Relaxed structures from a DFT study of these cases:
- a full inhibitor layer of benzaldehyde (bound by benzaldehyde → C7H5O* + ½ H2) on bare Cu(111)
- an inhibitor layer of benzaldehyde (bound by benzaldehyde → C7H5O* + ½ H2) on bare Cu(111)

They can include metastable forms and reference structures, such as a clean host or a free molecule. Learned potentials proposed many of the starting structures, and made any amorphous part.

A slab (C42Cu108H30O6), relaxed in r2SCAN+rVV10 with the first 54 atoms held:
186
Lattice="13.0813 0 0 -6.5407 11.3288 0 0 0 27.5" pbc="T T F"
Cu 2.907 0 6
Cu 7.267 0 6
Cu 11.628 0 6
Cu 0.727 1.259 6
Cu 5.087 1.259 6
Cu 9.448 1.259 6
Cu -1.454 2.518 6
Cu 2.907 2.518 6
Cu 7.267 2.518 6
Cu 0.727 3.776 6
Cu 5.087 3.776 6
Cu 9.448 3.776 6
Cu -1.454 5.035 6
Cu 2.907 5.035 6
Cu 7.267 5.035 6
Cu -3.634 6.294 6
Cu 0.727 6.294 6
Cu 5.087 6.294 6
Cu -1.454 7.553 6
Cu 2.907 7.553 6
Cu 7.267 7.553 6
Cu -3.634 8.811 6
Cu 0.727 8.811 6
Cu 5.087 8.811 6
Cu -5.814 10.07 6
Cu -1.453 10.07 6
Cu 2.907 10.07 6
Cu 1.454 0 8.055
Cu 5.814 0 8.055
Cu 10.174 0 8.055
Cu -0.727 1.259 8.055
Cu 3.634 1.259 8.055
Cu 7.994 1.259 8.055
Cu 1.454 2.518 8.055
Cu 5.814 2.518 8.055
Cu 10.174 2.518 8.055
Cu -0.727 3.776 8.055
Cu 3.634 3.776 8.055
Cu 7.994 3.776 8.055
Cu -2.907 5.035 8.055
Cu 1.454 5.035 8.055
Cu 5.814 5.035 8.055
Cu -0.727 6.294 8.055
Cu 3.634 6.294 8.055
Cu 7.994 6.294 8.055
Cu -2.907 7.553 8.055
Cu 1.454 7.553 8.055
Cu 5.814 7.553 8.055
Cu -5.087 8.811 8.055
Cu -0.727 8.811 8.055
Cu 3.634 8.811 8.055
Cu -2.907 10.07 8.055
Cu 1.454 10.07 8.055
Cu 5.814 10.07 8.055
Cu 6.543 1.239 10.099
Cu 10.882 1.239 10.123
Cu 0.003 2.487 10.101
Cu 4.334 2.499 10.085
Cu 8.73 2.499 10.082
Cu 2.18 3.743 10.095
Cu -2.18 3.789 10.103
Cu 6.539 3.753 10.071
Cu -0.016 5.023 10.088
Cu 4.349 5.018 10.077
Cu 8.72 5.035 10.109
Cu -2.194 6.277 10.124
Cu 2.189 6.296 10.104
Cu 6.528 6.278 10.076
Cu -0.01 7.532 10.077
Cu 4.357 7.548 10.097
Cu 8.718 7.533 10.102
Cu -2.178 8.793 10.096
Cu 2.195 8.803 10.106
Cu 6.517 8.804 10.091
Cu -4.391 10.063 10.128
Cu -0.007 10.074 10.121
Cu 4.364 10.061 10.148
Cu -2.205 11.288 10.113
Cu 2.173 11.323 10.137
Cu 6.531 11.323 10.146
Cu 2.178 1.232 10.156
Cu 5.075 1.246 12.059
Cu -1.456 2.577 12.087
Cu 7.252 2.551 12.096
Cu 0.739 3.788 12.08
Cu 5.102 3.762 12.095
Cu 9.436 3.787 12.105
Cu 2.916 4.993 12.1
Cu 7.244 5.005 12.121
Cu 5.106 6.22 12.11
Cu 0.768 6.283 12.107
Cu -1.418 7.511 12.14
Cu 7.239 7.491 12.093
Cu -3.639 8.754 12.082
Cu 0.735 8.75 12.071
Cu 2.855 10.111 12.136
Cu 11.565 0.07 12.174
Cu 0.677 1.275 12.193
Cu 9.437 1.348 12.223
Cu 2.959 2.524 12.235
Cu -1.403 5.042 12.243
Cu 9.382 6.286 12.204
Cu 2.958 7.464 12.225
Cu 5.08 8.701 12.214
Cu -1.434 9.975 12.194
Cu 7.219 9.956 12.19
Cu -3.682 11.3 12.192
Cu 0.646 11.308 12.186
C 3.5 8.304 13.922
C 8.784 1.053 14.027
C 2.42 2.058 14.041
C -1.85 5.713 14.023
O 3.035 9.476 14.037
C -2.092 10.082 14.009
C 6.466 10.151 13.976
O 7.672 0.48 14.113
O -3.214 10.636 14.098
O 5.533 10.982 14.091
O 1.234 1.674 14.162
H 5.125 2.18 14.211
H 0.769 5.015 14.235
O -3.02 6.158 14.152
H 4.239 5.71 14.303
H 0.321 8.88 14.298
H 10.957 2.637 14.413
H 7.671 7.741 14.406
C 4.646 2.138 15.192
C 0.312 5.226 15.204
C 4.349 6.319 15.202
C 3.999 7.669 15.159
C 7.042 9.627 15.23
C 9.518 1.303 15.286
C 3.254 2.105 15.269
C 10.635 2.135 15.325
C -1.029 5.605 15.255
C 7.613 8.359 15.302
C -0.156 9.102 15.253
C -1.412 9.706 15.262
H -0.015 0.077 16.303
C 5.426 2.088 16.337
H 6.507 2.076 16.251
H 2.115 4.85 16.305
C 4.124 8.444 16.323
H 3.882 9.499 16.273
H 5.069 4.691 16.394
C 1.069 5.127 16.361
C 4.804 5.741 16.377
H 1.463 8.318 16.417
C 0.491 8.794 16.438
C 6.974 10.423 16.381
H 1.709 11.312 16.405
C 9.106 0.647 16.455
C 2.645 2.049 16.529
C 11.332 2.326 16.509
H -0.886 2.981 16.526
C -1.608 5.877 16.5
H -2.644 6.185 16.531
C 8.065 7.865 16.516
C -2.021 10.006 16.488
H -2.995 10.482 16.484
H 1.563 2.017 16.581
H 8.454 6.856 16.564
C 4.908 6.514 17.529
C 4.57 7.865 17.498
C 9.807 0.829 17.635
C 4.812 2.046 17.584
C 0.479 5.385 17.595
C -5.606 9.946 17.581
C 10.919 1.672 17.664
C 3.421 2.039 17.677
C -0.862 5.759 17.66
C 8.007 8.66 17.655
C -0.12 9.098 17.651
C -1.375 9.703 17.674
H 5.268 6.065 18.449
H 4.681 8.474 18.388
H 9.494 0.312 18.535
H 5.418 2.013 18.482
H 1.068 5.303 18.502
H -5.641 10.571 18.468
H 11.466 1.814 18.59
H -1.32 5.97 18.62
H -4.702 8.279 18.6
H 0.384 8.855 18.581
H -1.848 9.941 18.621
H 2.945 2.008 18.651
